Relaxed structures: Pm-3m VRh3(111) on P63/mmc Ru(0001)

1 cell of VRh3(111) on 4 of Ru(0001), with [01-1] along [11-20]; the film is strained by +1.3% and +1.3% in the plane and −0.5% along its normal. The learned potential PET-MAD placed the film on the substrate, for up to three pairs of terminations. DFT then relaxed up to 6 Å on each side of the interface, with the rest of the substrate held and the rest of the film rigid, and the same atoms of each slab alone.

The interface (18 Rh, 24 Ru and 6 V atoms), relaxed in r2SCAN+rVV10:
48
Lattice="5.3983 0 0 -2.6992 4.6751 0 0 0 38.4" pbc="T T F"
Ru 0.001 1.557 7.48
Ru 2.7 1.557 7.48
Ru -1.349 3.895 7.48
Ru 1.35 3.895 7.48
Ru 1.35 0.779 9.532
Ru 4.049 0.779 9.532
Ru 0 3.117 9.532
Ru 2.699 3.117 9.532
Ru -0.001 1.557 11.684
Ru 2.699 1.557 11.684
Ru -1.35 3.895 11.684
Ru 1.349 3.895 11.684
Ru 1.34 0.778 13.812
Ru 4.039 0.783 13.803
Ru -0.015 3.124 13.81
Ru 2.694 3.123 13.812
Ru -0.008 1.554 15.936
Ru 2.707 1.552 15.93
Ru -1.349 3.893 15.949
Ru 1.348 3.902 15.936
Ru 1.346 0.774 18.038
Ru 4.043 0.78 18.034
Ru -0.014 3.122 18.035
Ru 2.7 3.119 18.038
Rh -0.016 1.547 20.181
Rh 2.707 1.552 20.182
V -1.351 3.893 20.152
Rh 1.349 3.912 20.181
Rh 1.343 0.78 22.323
V 4.038 0.785 22.314
Rh -0.003 3.115 22.323
Rh 2.692 3.117 22.324
Rh 5.39 0.002 24.485
V 1.341 2.336 24.516
Rh 4.043 2.34 24.485
Rh -0.007 4.674 24.484
Rh -0.004 1.562 26.64
Rh 2.686 1.562 26.64
V -1.356 3.904 26.583
Rh 1.341 3.893 26.64
Rh 1.336 0.773 28.795
Rh -0.013 3.125 28.794
Rh 2.698 3.117 28.792
V 4.035 0.77 28.923
V 1.348 2.345 30.771
Rh 2.706 0.022 30.931
Rh 5.353 0.006 30.927
Rh 4.047 2.303 30.928

The strained slab of Pm-3m VRh3(111) alone (18 Rh and 6 V atoms), relaxed in r2SCAN+rVV10:
24
Lattice="5.3983 0 0 -2.6992 4.6751 0 0 0 24" pbc="T T F"
Rh -0.02 1.533 6.639
Rh 2.729 1.534 6.638
Rh 1.358 3.916 6.64
V -1.359 3.895 6.797
V 4.06 0.767 8.608
Rh 1.36 0.764 8.765
Rh 0.009 3.105 8.775
Rh 2.713 3.106 8.765
Rh 4.048 2.331 10.924
Rh -0.001 4.67 10.923
Rh 2.694 4.671 10.917
V 1.34 2.333 10.993
V -1.347 3.894 13.019
Rh 0.006 1.552 13.077
Rh 2.696 1.552 13.076
Rh 1.351 3.883 13.076
Rh 1.346 0.763 15.231
Rh -0.004 3.115 15.23
Rh 2.708 3.107 15.229
V 4.045 0.76 15.359
V 1.357 2.335 17.208
Rh 2.716 0.013 17.367
Rh 4.056 2.293 17.365
Rh 2.663 4.671 17.364
